Relaxed structures: Pm-3m YB6(110) on Cm InGa3N4(010) [wurtzite (11-20)]

5 cells of YB6(110) on 2 of InGa3N4(010), with [1-10] along [001]; the film is strained by +4.4% and −1.8% in the plane and +0.8% along its normal. The learned potential PET-MAD placed the film on the substrate, for up to three pairs of terminations. DFT then relaxed up to 6 Å on each side of the interface, with the rest of the substrate held and the rest of the film rigid, and the same atoms of each slab alone.

The interface (120 B, 84 Ga, 28 In, 112 N and 20 Y atoms), relaxed in r2SCAN+rVV10:
364
Lattice="5.6767 0 0 0.1027 21.3309 0 0 0 48" pbc="T T F"
N 0.993 0.773 7.339
N 1.045 11.439 7.339
In 2.765 5.261 7.492
N 0.87 6.091 7.497
In 2.816 15.926 7.492
N 0.921 16.756 7.497
N 2.896 3.227 7.551
N 2.947 13.893 7.551
N 2.797 8.745 7.681
N 2.848 19.41 7.681
Ga 1.182 2.551 7.794
Ga 1.158 7.874 7.844
Ga 2.637 10.587 7.763
Ga 1.233 13.217 7.794
Ga 1.21 18.54 7.844
Ga 2.688 21.252 7.763
In 5.63 0.019 9.014
N 3.924 6.105 9.042
In 5.682 10.684 9.014
N 3.975 16.77 9.042
Ga 3.817 2.658 9.131
N 0.016 3.348 9.143
Ga 5.699 5.362 9.081
Ga 3.868 13.323 9.131
N 0.068 14.013 9.143
Ga 5.75 16.028 9.081
N 3.65 0.702 9.156
Ga 3.828 8.039 9.151
N 5.69 8.57 9.209
N 3.701 11.368 9.156
Ga 3.879 18.704 9.151
N 5.741 19.235 9.209
N 1.018 0.766 10.723
In 2.882 5.346 10.741
N 1.069 11.432 10.723
In 2.933 16.011 10.741
Ga 2.792 0.013 10.797
Ga 0.97 2.702 10.81
N 2.871 3.216 10.787
N 0.857 5.998 10.764
Ga 0.977 7.957 10.82
N 2.851 8.668 10.804
Ga 2.843 10.679 10.797
Ga 1.022 13.368 10.81
N 2.922 13.882 10.787
N 0.908 16.663 10.764
Ga 1.028 18.623 10.82
N 2.902 19.334 10.804
In 0.002 0.001 12.402
N 3.672 0.669 12.402
Ga 3.78 2.624 12.402
N 5.662 3.346 12.402
Ga 5.674 5.354 12.402
N 3.914 6.117 12.402
Ga 3.816 8.043 12.402
N 0.043 8.541 12.402
In 0.053 10.666 12.402
N 3.723 11.335 12.402
Ga 3.832 13.29 12.402
N 5.714 14.011 12.402
Ga 5.725 16.019 12.402
N 3.965 16.782 12.402
Ga 3.867 18.709 12.402
N 0.095 19.206 12.402
Ga 2.81 0.021 14.034
N 1.05 0.784 14.034
Ga 0.952 2.711 14.034
N 2.856 3.208 14.034
In 2.866 5.333 14.034
N 0.859 6.002 14.034
Ga 0.968 7.957 14.034
N 2.85 8.679 14.034
Ga 2.861 10.687 14.034
N 1.101 11.449 14.034
Ga 1.003 13.376 14.034
N 2.907 13.873 14.034
In 2.917 15.999 14.034
N 0.91 16.668 14.034
Ga 1.019 18.623 14.034
N 2.901 19.344 14.034
In 0.002 0.001 15.666
N 3.672 0.669 15.666
Ga 3.78 2.624 15.666
N 5.662 3.346 15.666
Ga 5.674 5.354 15.666
N 3.914 6.117 15.666
Ga 3.816 8.043 15.666
N 0.043 8.541 15.666
In 0.053 10.666 15.666
N 3.723 11.335 15.666
Ga 3.832 13.29 15.666
N 5.714 14.011 15.666
Ga 5.725 16.019 15.666
N 3.965 16.782 15.666
Ga 3.867 18.709 15.666
N 0.095 19.206 15.666
Ga 2.81 0.021 17.298
N 1.05 0.784 17.298
Ga 0.952 2.711 17.298
N 2.856 3.208 17.298
In 2.866 5.333 17.298
N 0.859 6.002 17.298
Ga 0.968 7.957 17.298
N 2.85 8.679 17.298
Ga 2.861 10.687 17.298
N 1.101 11.449 17.298
Ga 1.003 13.376 17.298
N 2.907 13.873 17.298
In 2.917 15.999 17.298
N 0.91 16.668 17.298
Ga 1.019 18.623 17.298
N 2.901 19.344 17.298
In 0.002 0.001 18.929
N 3.672 0.669 18.929
Ga 3.78 2.624 18.929
N 5.662 3.346 18.929
Ga 5.674 5.354 18.929
N 3.914 6.117 18.929
Ga 3.816 8.043 18.929
N 0.043 8.541 18.929
In 0.053 10.666 18.929
N 3.723 11.335 18.929
Ga 3.832 13.29 18.929
N 5.714 14.011 18.929
Ga 5.725 16.019 18.929
N 3.965 16.782 18.929
Ga 3.867 18.709 18.929
N 0.095 19.206 18.929
Ga 2.81 0.021 20.561
N 1.05 0.784 20.561
Ga 0.952 2.711 20.561
N 2.856 3.208 20.561
In 2.866 5.333 20.561
N 0.859 6.002 20.561
Ga 0.968 7.957 20.561
N 2.85 8.679 20.561
Ga 2.861 10.687 20.561
N 1.101 11.449 20.561
Ga 1.003 13.376 20.561
N 2.907 13.873 20.561
In 2.917 15.999 20.561
N 0.91 16.668 20.561
Ga 1.019 18.623 20.561
N 2.901 19.344 20.561
In 0.002 0.001 22.193
N 3.672 0.669 22.193
Ga 3.78 2.624 22.193
N 5.662 3.346 22.193
Ga 5.674 5.354 22.193
N 3.914 6.117 22.193
Ga 3.816 8.043 22.193
N 0.043 8.541 22.193
In 0.053 10.666 22.193
N 3.723 11.335 22.193
Ga 3.832 13.29 22.193
N 5.714 14.011 22.193
Ga 5.725 16.019 22.193
N 3.965 16.782 22.193
Ga 3.867 18.709 22.193
N 0.095 19.206 22.193
Ga 2.81 0.021 23.825
N 1.05 0.784 23.825
Ga 0.952 2.711 23.825
N 2.856 3.208 23.825
In 2.866 5.333 23.825
N 0.859 6.002 23.825
Ga 0.968 7.957 23.825
N 2.85 8.679 23.825
Ga 2.861 10.687 23.825
N 1.101 11.449 23.825
Ga 1.003 13.376 23.825
N 2.907 13.873 23.825
In 2.917 15.999 23.825
N 0.91 16.668 23.825
Ga 1.019 18.623 23.825
N 2.901 19.344 23.825
N 3.692 0.676 25.448
Ga 3.818 2.632 25.427
Ga 3.833 8.038 25.444
N 0.055 8.55 25.445
Ga 3.823 13.288 25.419
N 5.689 13.999 25.405
Ga 5.703 15.999 25.439
Ga 3.883 18.709 25.383
N 5.76 19.226 25.388
In 0.028 0.01 25.501
N 0.021 3.349 25.454
Ga 5.675 5.356 25.457
N 3.897 6.099 25.519
In 5.724 10.686 25.496
N 3.7 11.335 25.486
N 3.949 16.785 25.481
N 2.925 3.2 27.04
N 2.822 13.913 26.993
N 0.868 16.704 27.041
Ga 0.999 18.641 27.028
N 2.857 19.363 26.99
Ga 2.837 0.031 27.071
Ga 1.032 2.686 27.063
N 0.874 6.048 27.115
Ga 1.021 8.018 27.06
N 2.895 8.707 27.064
Ga 0.948 13.392 27.078
In 2.849 16.016 27.103
N 1.075 0.77 27.166
In 2.878 5.319 27.218
Ga 2.831 10.728 27.15
N 1.048 11.451 27.169
Ga 4.016 18.673 28.335
Ga 3.913 13.405 28.476
N 5.596 14.16 28.504
N 5.725 19.228 28.537
N 0.072 3.333 28.636
Ga 5.587 5.29 28.611
N 3.732 0.61 28.726
Ga 3.798 2.613 28.732
Ga 3.885 8.063 28.672
N 0.109 8.647 28.677
Ga 5.729 16.043 28.705
N 3.699 11.473 28.76
N 3.871 16.815 28.786
N 3.919 6.122 28.913
In 0.239 21.27 28.881
In 0.1 10.851 28.988
B 3.037 0.113 29.939
B 0.951 3.674 29.914
B 0.92 8.463 29.925
B 2.962 12.05 29.997
B 3.015 16.758 30.002
B 2.58 3.502 30.18
B 2.515 8.58 30.299
B 1.384 12.158 30.346
B 1.425 16.741 30.298
B 1.739 21.151 30.637
Y 2.545 6.014 30.735
B 3.816 3.83 31.313
B 5.604 3.946 31.276
B 5.625 8.22 31.306
B 3.789 8.362 31.343
B 4.026 12.424 31.3
B 4.09 21.078 31.317
B 0.11 12.417 31.362
B 0.161 16.748 31.351
B 4.029 16.7 31.361
B 0.301 21.048 31.455
Y 1.982 14.281 31.576
Y 1.99 18.692 31.977
B 4.706 5.219 32.126
B 4.728 6.976 32.127
Y 1.98 10.278 32.145
Y 1.886 1.921 32.211
B 4.793 2.694 32.243
B 4.812 9.508 32.235
B 4.892 13.744 32.17
B 4.892 15.467 32.2
B 4.882 18.027 32.181
B 4.903 19.762 32.183
B 4.826 0.981 32.268
B 4.84 11.212 32.279
B 5.65 4.03 33.028
B 5.66 8.196 33.047
B 3.922 3.972 33.094
B 3.951 8.261 33.107
B 3.96 12.521 33.057
B 5.68 12.497 33.122
B 4.017 16.766 33.096
B 5.712 16.766 33.117
B 4.002 21.034 33.063
B 5.694 21.026 33.172
B 2.815 4.013 34.293
B 1.085 4.051 34.259
B 1.106 8.248 34.26
B 2.836 8.276 34.295
B 1.12 12.56 34.302
B 2.843 12.562 34.264
B 1.157 16.822 34.293
B 2.881 16.81 34.278
B 1.152 21.063 34.323
B 2.876 21.071 34.257
Y 4.788 6.141 34.891
B 1.932 1.031 35.139
B 1.927 2.752 35.146
B 1.954 5.299 35.138
B 1.956 9.563 35.135
B 2 13.836 35.147
Y 4.85 14.834 35.137
B 2.026 18.102 35.147
Y 4.764 1.932 35.156
B 1.968 7.015 35.15
Y 4.82 10.45 35.166
B 1.99 11.288 35.151
B 2.016 15.554 35.154
Y 4.861 19.038 35.171
B 2.042 19.814 35.165
B 1.087 4.029 36.026
B 2.809 4.032 36.029
B 1.108 8.295 36.026
B 2.83 8.298 36.029
B 1.128 12.561 36.026
B 2.85 12.565 36.029
B 1.149 16.828 36.026
B 2.871 16.831 36.029
B 1.169 21.094 36.026
B 2.892 21.097 36.029
B 3.919 4.034 37.209
B 5.658 4.029 37.212
B 3.94 8.3 37.209
B 5.679 8.295 37.212
B 3.96 12.567 37.209
B 5.699 12.561 37.212
B 3.981 16.833 37.209
B 5.72 16.828 37.212
B 4.001 21.099 37.209
B 5.74 21.094 37.212
B 4.772 1.045 38.026
Y 1.956 1.89 37.994
B 4.783 2.754 38.025
B 4.793 5.311 38.026
Y 1.977 6.156 37.994
B 4.803 7.02 38.025
B 4.813 9.577 38.026
Y 1.997 10.422 37.994
B 4.824 11.286 38.025
B 4.833 13.843 38.026
Y 2.018 14.688 37.994
B 4.845 15.553 38.025
B 4.854 18.109 38.026
Y 2.039 18.954 37.994
B 4.865 19.819 38.025
B 3.908 4.035 38.957
B 5.665 4.032 38.958
B 3.929 8.302 38.957
B 5.685 8.298 38.958
B 3.949 12.568 38.957
B 5.706 12.564 38.958
B 3.97 16.834 38.957
B 5.726 16.831 38.958
B 3.99 21.1 38.957
B 5.747 21.097 38.958
B 1.053 4.037 40.242
B 2.842 4.032 40.244
B 1.074 8.304 40.242
B 2.863 8.299 40.244
B 1.094 12.57 40.242
B 2.883 12.565 40.244
B 1.115 16.836 40.242
B 2.904 16.831 40.244
B 1.135 21.102 40.242
B 2.924 21.097 40.244
Y 4.766 1.903 40.47
Y 4.787 6.169 40.47
Y 4.807 10.435 40.47
Y 4.828 14.701 40.47
Y 4.848 18.967 40.47
B 1.93 1.125 40.685
B 1.943 2.678 40.684
B 1.951 5.391 40.685
B 1.963 6.944 40.684
B 1.971 9.657 40.685
B 1.984 11.21 40.684
B 1.992 13.923 40.685
B 2.004 15.476 40.684
B 2.012 18.189 40.685
B 2.025 19.743 40.684

The strained slab of Pm-3m YB6(110) alone (120 B and 20 Y atoms), relaxed in r2SCAN+rVV10:
140
Lattice="5.6767 0 0 0.1027 21.3309 0 0 0 24" pbc="T T F"
B 1.183 4.041 6.808
B 2.66 4.041 6.809
B 1.204 8.307 6.808
B 2.681 8.307 6.809
B 1.224 12.573 6.808
B 2.702 12.574 6.809
B 1.244 16.838 6.808
B 2.722 16.839 6.809
B 1.265 21.105 6.808
B 2.743 21.106 6.809
B 3.907 4.018 7.775
B 5.612 4.014 7.774
B 3.928 8.284 7.775
B 5.633 8.28 7.773
B 5.654 12.546 7.773
B 3.948 12.551 7.775
B 3.969 16.817 7.775
B 5.674 16.812 7.774
B 3.989 21.083 7.775
B 5.695 21.079 7.773
Y 1.91 1.922 8.348
Y 1.931 6.189 8.348
Y 1.951 10.454 8.348
Y 1.972 14.72 8.349
Y 1.992 18.986 8.347
B 4.745 1.014 8.688
B 4.757 2.732 8.676
B 4.766 5.281 8.688
B 4.777 6.998 8.676
B 4.786 9.547 8.688
B 4.798 11.264 8.676
B 4.807 13.813 8.689
B 4.818 15.53 8.677
B 4.827 18.08 8.688
B 4.839 19.797 8.676
B 3.899 3.996 9.541
B 5.626 3.992 9.54
B 3.919 8.262 9.541
B 5.646 8.258 9.54
B 3.94 12.528 9.541
B 5.667 12.524 9.539
B 3.961 16.795 9.541
B 5.688 16.791 9.54
B 3.981 21.061 9.541
B 5.708 21.057 9.54
B 1.063 3.961 10.731
B 2.785 3.957 10.732
B 1.084 8.227 10.731
B 2.805 8.223 10.732
B 1.104 12.493 10.731
B 2.826 12.489 10.732
B 1.125 16.76 10.731
B 2.847 16.756 10.732
B 1.145 21.026 10.731
B 2.867 21.022 10.732
B 1.906 0.961 11.605
Y 4.748 1.704 11.6
B 1.921 2.677 11.597
B 1.927 5.227 11.605
Y 4.768 5.971 11.601
B 1.941 6.943 11.597
B 1.947 9.493 11.605
Y 4.789 10.238 11.601
B 1.962 11.209 11.597
B 1.968 13.759 11.604
Y 4.81 14.513 11.605
B 1.982 15.475 11.597
B 1.988 18.026 11.605
Y 4.83 18.768 11.6
B 2.003 19.742 11.597
B 1.06 3.948 12.471
B 2.783 3.951 12.474
B 1.081 8.214 12.471
B 2.803 8.217 12.474
B 1.102 12.48 12.471
B 2.824 12.484 12.474
B 1.122 16.747 12.471
B 2.844 16.75 12.474
B 1.143 21.013 12.471
B 2.865 21.016 12.474
B 5.632 3.948 13.657
B 3.892 3.953 13.654
B 3.913 8.22 13.654
B 5.652 8.214 13.657
B 3.933 12.486 13.654
B 5.673 12.48 13.657
B 5.693 16.747 13.657
B 3.954 16.752 13.654
B 3.975 21.018 13.654
B 5.714 21.013 13.657
Y 1.93 1.809 14.439
Y 1.95 6.075 14.439
Y 1.971 10.341 14.439
Y 1.992 14.607 14.439
Y 2.012 18.874 14.439
B 4.745 0.964 14.471
B 4.756 2.673 14.47
B 4.766 5.23 14.471
B 4.777 6.939 14.47
B 4.786 9.496 14.471
B 4.797 11.205 14.47
B 4.807 13.762 14.471
B 4.818 15.472 14.47
B 4.827 18.029 14.471
B 4.838 19.738 14.47
B 3.881 3.954 15.402
B 5.638 3.951 15.402
B 3.902 8.221 15.402
B 5.658 8.217 15.402
B 3.923 12.487 15.402
B 5.679 12.483 15.402
B 5.7 16.75 15.402
B 3.943 16.753 15.402
B 3.964 21.019 15.402
B 5.72 21.016 15.402
B 1.026 3.957 16.687
B 2.815 3.951 16.689
B 1.047 8.223 16.687
B 2.836 8.218 16.689
B 1.068 12.489 16.687
B 2.856 12.484 16.689
B 2.877 16.75 16.689
B 1.088 16.755 16.687
B 1.109 21.021 16.687
B 2.898 21.016 16.689
Y 4.74 1.822 16.915
Y 4.76 6.088 16.915
Y 4.781 10.354 16.915
Y 4.801 14.62 16.915
Y 4.822 18.886 16.915
B 1.904 1.044 17.13
B 1.916 2.597 17.129
B 1.924 5.31 17.13
B 1.936 6.863 17.129
B 1.945 9.576 17.13
B 1.957 11.129 17.129
B 1.965 13.842 17.13
B 1.978 15.395 17.129
B 1.986 18.108 17.13
B 1.998 19.662 17.129

The interface (120 B, 84 Ga, 28 In, 112 N and 20 Y atoms), relaxed in r2SCAN+rVV10:
364
Lattice="5.6767 0 0 0.1027 21.3309 0 0 0 48" pbc="T T F"
N 0.993 0.773 7.116
N 1.045 11.439 7.116
N 2.896 3.227 7.328
In 2.765 5.261 7.269
N 0.87 6.091 7.274
N 2.947 13.893 7.328
In 2.816 15.926 7.269
N 0.921 16.756 7.274
N 2.797 8.745 7.457
Ga 2.637 10.587 7.54
N 2.848 19.41 7.457
Ga 2.688 21.252 7.54
Ga 1.182 2.551 7.57
Ga 1.158 7.874 7.621
Ga 1.233 13.217 7.57
Ga 1.21 18.54 7.621
In 5.63 0.019 8.791
N 3.924 6.105 8.819
In 5.682 10.684 8.791
N 3.975 16.77 8.819
N 3.65 0.702 8.933
Ga 3.817 2.658 8.908
N 0.016 3.348 8.919
Ga 5.699 5.362 8.857
Ga 3.828 8.039 8.928
N 3.701 11.368 8.933
Ga 3.868 13.323 8.908
N 0.068 14.013 8.919
Ga 5.75 16.028 8.857
Ga 3.879 18.704 8.928
N 5.69 8.57 8.986
N 5.741 19.235 8.986
N 1.018 0.766 10.5
In 2.882 5.346 10.518
N 0.857 5.998 10.541
N 1.069 11.432 10.5
In 2.933 16.011 10.518
N 0.908 16.663 10.541
Ga 2.792 0.013 10.574
Ga 0.97 2.702 10.586
N 2.871 3.216 10.564
Ga 0.977 7.957 10.597
N 2.851 8.668 10.581
Ga 2.843 10.679 10.574
Ga 1.022 13.368 10.586
N 2.922 13.882 10.564
Ga 1.028 18.623 10.597
N 2.902 19.334 10.581
In 0.002 0.001 12.179
N 3.672 0.669 12.179
Ga 3.78 2.624 12.179
N 5.662 3.346 12.179
Ga 5.674 5.354 12.179
N 3.914 6.117 12.179
Ga 3.816 8.043 12.179
N 0.043 8.541 12.179
In 0.053 10.666 12.179
N 3.723 11.335 12.179
Ga 3.832 13.29 12.179
N 5.714 14.011 12.179
Ga 5.725 16.019 12.179
N 3.965 16.782 12.179
Ga 3.867 18.709 12.179
N 0.095 19.206 12.179
Ga 2.81 0.021 13.811
N 1.05 0.784 13.811
Ga 0.952 2.711 13.811
N 2.856 3.208 13.811
In 2.866 5.333 13.811
N 0.859 6.002 13.811
Ga 0.968 7.957 13.811
N 2.85 8.679 13.811
Ga 2.861 10.687 13.811
N 1.101 11.449 13.811
Ga 1.003 13.376 13.811
N 2.907 13.873 13.811
In 2.917 15.999 13.811
N 0.91 16.668 13.811
Ga 1.019 18.623 13.811
N 2.901 19.344 13.811
In 0.002 0.001 15.443
N 3.672 0.669 15.443
Ga 3.78 2.624 15.443
N 5.662 3.346 15.443
Ga 5.674 5.354 15.443
N 3.914 6.117 15.443
Ga 3.816 8.043 15.443
N 0.043 8.541 15.443
In 0.053 10.666 15.443
N 3.723 11.335 15.443
Ga 3.832 13.29 15.443
N 5.714 14.011 15.443
Ga 5.725 16.019 15.443
N 3.965 16.782 15.443
Ga 3.867 18.709 15.443
N 0.095 19.206 15.443
Ga 2.81 0.021 17.074
N 1.05 0.784 17.074
Ga 0.952 2.711 17.074
N 2.856 3.208 17.074
In 2.866 5.333 17.074
N 0.859 6.002 17.074
Ga 0.968 7.957 17.074
N 2.85 8.679 17.074
Ga 2.861 10.687 17.074
N 1.101 11.449 17.074
Ga 1.003 13.376 17.074
N 2.907 13.873 17.074
In 2.917 15.999 17.074
N 0.91 16.668 17.074
Ga 1.019 18.623 17.074
N 2.901 19.344 17.074
In 0.002 0.001 18.706
N 3.672 0.669 18.706
Ga 3.78 2.624 18.706
N 5.662 3.346 18.706
Ga 5.674 5.354 18.706
N 3.914 6.117 18.706
Ga 3.816 8.043 18.706
N 0.043 8.541 18.706
In 0.053 10.666 18.706
N 3.723 11.335 18.706
Ga 3.832 13.29 18.706
N 5.714 14.011 18.706
Ga 5.725 16.019 18.706
N 3.965 16.782 18.706
Ga 3.867 18.709 18.706
N 0.095 19.206 18.706
Ga 2.81 0.021 20.338
N 1.05 0.784 20.338
Ga 0.952 2.711 20.338
N 2.856 3.208 20.338
In 2.866 5.333 20.338
N 0.859 6.002 20.338
Ga 0.968 7.957 20.338
N 2.85 8.679 20.338
Ga 2.861 10.687 20.338
N 1.101 11.449 20.338
Ga 1.003 13.376 20.338
N 2.907 13.873 20.338
In 2.917 15.999 20.338
N 0.91 16.668 20.338
Ga 1.019 18.623 20.338
N 2.901 19.344 20.338
In 0.002 0.001 21.97
N 3.672 0.669 21.97
Ga 3.78 2.624 21.97
N 5.662 3.346 21.97
Ga 5.674 5.354 21.97
N 3.914 6.117 21.97
Ga 3.816 8.043 21.97
N 0.043 8.541 21.97
In 0.053 10.666 21.97
N 3.723 11.335 21.97
Ga 3.832 13.29 21.97
N 5.714 14.011 21.97
Ga 5.725 16.019 21.97
N 3.965 16.782 21.97
Ga 3.867 18.709 21.97
N 0.095 19.206 21.97
Ga 2.81 0.021 23.601
N 1.05 0.784 23.601
Ga 0.952 2.711 23.601
N 2.856 3.208 23.601
In 2.866 5.333 23.601
N 0.859 6.002 23.601
Ga 0.968 7.957 23.601
N 2.85 8.679 23.601
Ga 2.861 10.687 23.601
N 1.101 11.449 23.601
Ga 1.003 13.376 23.601
N 2.907 13.873 23.601
In 2.917 15.999 23.601
N 0.91 16.668 23.601
Ga 1.019 18.623 23.601
N 2.901 19.344 23.601
Ga 3.87 8.011 25.138
N 5.717 14.017 25.14
Ga 3.754 2.628 25.167
N 5.613 3.342 25.172
N 3.773 11.343 25.188
Ga 3.871 13.292 25.154
Ga 5.744 16.014 25.249
Ga 3.9 18.686 25.207
In 0.013 0.01 25.278
N 3.66 0.66 25.256
Ga 5.667 5.358 25.256
N 3.885 6.091 25.292
N 0.094 8.518 25.255
In 0.09 10.647 25.264
N 3.974 16.768 25.261
N 0.128 19.207 25.28
N 2.692 3.268 26.727
N 2.957 8.744 26.746
Ga 1.011 13.339 26.747
N 2.866 13.853 26.734
Ga 0.836 2.751 26.836
Ga 2.947 10.731 26.838
N 1.057 0.805 26.939
N 0.85 6.016 26.906
Ga 1.127 7.954 26.864
N 1.169 11.416 26.882
In 2.945 15.947 26.919
N 0.956 16.682 26.884
Ga 1.077 18.615 26.937
N 2.963 19.296 26.906
Ga 2.92 21.303 26.911
In 2.867 5.37 27.04
Ga 3.776 2.45 28.011
Ga 4.191 8.118 28.031
N 5.621 14.034 28.113
N 5.326 3.473 28.229
Ga 3.976 13.221 28.155
Ga 4.076 18.451 28.312
N 3.858 11.347 28.435
N 3.669 0.641 28.524
N 0.296 8.624 28.505
Ga 0.163 15.863 28.485
Ga 5.575 5.373 28.564
N 3.883 6.362 28.592
N 4.027 16.613 28.578
N 0.143 19.241 28.614
In 0.096 0.164 28.667
In 0.302 10.819 28.688
B 0.745 8.081 29.978
B 0.79 19.226 30.126
B 0.837 6.413 30.344
B 0.986 14.973 30.641
B 0.943 16.549 30.579
Y 3.552 7.057 30.737
Y 3.507 11.34 30.701
Y 3.581 15.914 30.664
Y 3.581 20.374 30.657
B 0.95 20.817 30.687
B 0.936 12.216 30.756
B 0.934 2.22 30.947
Y 4.008 2.997 30.896
B 0.908 10.643 30.89
B 1.81 17.995 30.921
B 0.966 3.774 30.97
B 1.763 9.167 31
B 1.905 13.594 30.958
B 5.659 5.13 31.117
B 5.629 0.88 31.166
B 1.738 5.253 31.168
B 5.691 9.227 31.211
B 0.121 13.622 31.219
B 0.087 17.892 31.179
B 1.689 0.772 31.296
B 2.897 13.623 32.335
B 2.841 18.004 32.304
B 4.523 0.847 32.441
B 4.562 5.133 32.429
B 2.802 9.214 32.369
B 4.59 9.256 32.448
B 4.669 13.634 32.448
B 4.638 17.939 32.395
B 2.768 0.838 32.526
B 2.787 5.153 32.466
Y 0.793 7.267 33.135
Y 0.847 19.803 33.135
Y 0.782 15.914 33.184
B 3.694 16.652 33.242
B 3.673 10.584 33.271
B 3.704 12.346 33.282
B 3.705 14.901 33.269
B 3.727 19.195 33.274
B 3.687 2.115 33.387
B 3.69 3.839 33.357
B 3.697 6.367 33.386
B 3.681 8.055 33.364
Y 0.745 11.563 33.407
B 3.778 20.9 33.353
Y 0.91 2.899 33.619
B 2.775 9.344 34.141
B 2.804 13.629 34.113
B 2.812 17.917 34.101
B 2.845 0.833 34.247
B 4.574 0.82 34.184
B 2.829 5.093 34.207
B 4.57 5.1 34.185
B 4.499 9.352 34.205
B 4.526 13.629 34.2
B 4.533 17.901 34.17
B 1.708 13.628 35.343
B 1.723 17.894 35.338
B 1.713 0.824 35.412
B 5.663 0.823 35.373
B 1.715 5.091 35.394
B 5.661 5.097 35.379
B 1.683 9.362 35.356
B 5.625 9.372 35.396
B 5.646 13.634 35.398
B 5.661 17.892 35.38
B 0.813 2.108 36.255
B 0.825 3.817 36.255
B 0.834 6.374 36.255
B 0.846 8.083 36.255
B 0.854 10.64 36.255
B 0.866 12.349 36.255
B 0.875 14.906 36.255
B 0.887 16.615 36.255
B 0.895 19.172 36.255
B 0.907 20.882 36.255
Y 3.661 2.999 36.479
Y 3.682 7.265 36.479
Y 3.702 11.531 36.479
Y 3.723 15.797 36.479
Y 3.744 20.064 36.479
B 1.67 0.831 37.117
B 5.628 0.834 37.117
B 1.691 5.097 37.117
B 5.649 5.1 37.117
B 1.711 9.363 37.117
B 5.669 9.366 37.117
B 1.732 13.63 37.117
B 5.69 13.632 37.117
B 1.752 17.896 37.117
B 5.71 17.898 37.117
B 2.796 0.839 38.282
B 4.506 0.834 38.287
B 2.816 5.105 38.282
B 4.526 5.1 38.287
B 2.837 9.372 38.282
B 4.547 9.366 38.287
B 2.857 13.638 38.282
B 4.567 13.633 38.287
B 2.878 17.904 38.282
B 4.588 17.899 38.287
B 3.652 2.112 39.146
B 3.663 3.828 39.145
B 3.673 6.378 39.146
B 3.683 8.094 39.145
B 3.693 10.645 39.146
B 3.704 12.36 39.145
B 3.714 14.911 39.146
B 3.724 16.627 39.145
B 3.735 19.177 39.146
B 3.745 20.893 39.145
Y 0.81 2.976 39.42
Y 0.831 7.242 39.42
Y 0.851 11.508 39.42
Y 0.872 15.774 39.42
Y 0.892 20.041 39.42
B 2.809 0.839 40.055
B 4.484 0.835 40.059
B 2.829 5.106 40.055
B 4.504 5.101 40.059
B 2.85 9.372 40.055
B 4.525 9.367 40.059
B 2.871 13.638 40.055
B 4.545 13.633 40.059
B 2.891 17.904 40.055
B 4.566 17.899 40.059
B 0.078 0.84 40.989
B 1.539 0.841 40.984
B 0.098 5.106 40.989
B 1.56 5.107 40.984
B 0.119 9.372 40.989
B 1.58 9.373 40.984
B 0.139 13.638 40.989
B 1.601 13.639 40.984
B 0.16 17.904 40.989
B 1.621 17.905 40.984
